Relaxed crystal structures

WMoPt2 (Pmm2), no spin, relaxed in r2SCAN:
{"group": "Pmm2", "cell": {"a": 2.734, "b": 4.481, "c": 4.957}, "sites": [["Mo", "1a", 0, 0, 0], ["Pt", "1c", 0.5, 0, 0.5006], ["W", "1b", 0, 0.5, 0.325], ["Pt", "1d", 0.5, 0.5, 0.8267]]}

VWPt2 (Pmm2), relaxed in r2SCAN:
{"group": "Pmm2", "cell": {"a": 2.711, "b": 4.429, "c": 4.884}, "sites": [["V", "1a", 0, 0, 0], ["Pt", "1c", 0.5, 0, 0.4962], ["W", "1b", 0, 0.5, 0.3319], ["Pt", "1d", 0.5, 0.5, 0.8404]]}

VWPt2 (I-4m2), no spin, relaxed in r2SCAN:
{"group": "I-4m2", "cell": {"a": 3.925, "c": 7.657}, "sites": [["V", "2a", 0, 0, 0], ["Pt", "2b", 0, 0, 0.5], ["W", "2c", 0, 0.5, 0.25], ["Pt", "2d", 0, 0.5, 0.75]]}

ScIrPt2 (P4/mmm), relaxed in r2SCAN:
{"group": "P4/mmm", "cell": {"a": 3.93, "c": 4}, "sites": [["Pt", "2e", 0, 0.5, 0.5], ["Ir", "1a", 0, 0, 0], ["Sc", "1c", 0.5, 0.5, 0]]}

WRePt2 (Cmcm), relaxed in r2SCAN:
{"group": "Cmcm", "cell": {"a": 5.467, "b": 9.844, "c": 4.461}, "sites": [["W", "4c", 0, 0.3267, 0.25], ["Re", "4c", 0, 0.8303, 0.25], ["Pt", "8g", 0.2488, 0.0802, 0.25]]}

Pt2BeAl (P21), relaxed in r2SCAN:
{"group": "P2_1", "cell": {"a": 4.717, "b": 4.756, "c": 4.731, "beta": 88.48}, "sites": [["Pt", "2a", 0.1538, 0.135, 0.9034], ["Pt", "2a", 0.3574, 0.8445, 0.3874], ["Al", "2a", 0.8414, 0.8411, 0.5987], ["Be", "2a", 0.66, 0.1524, 0.0887]]}

WIrPt2 (Pmmn), relaxed in r2SCAN:
{"group": "Pmmn", "origin": 2, "cell": {"a": 5.491, "b": 4.491, "c": 4.861}, "sites": [["W", "2a", 0.25, 0.25, 0.6527], ["Ir", "2b", 0.25, 0.75, 0.3534], ["Pt", "4f", -0.0008, 0.25, 0.1597]]}

TiPt2Be (P63/mmc), relaxed in r2SCAN:
{"group": "P6_3/mmc", "cell": {"a": 3.985, "c": 8.422}, "sites": [["Ti", "2c", "1/3", "2/3", 0.25], ["Be", "2a", 0, 0, 0], ["Pt", "4f", "1/3", "2/3", 0.5894]]}
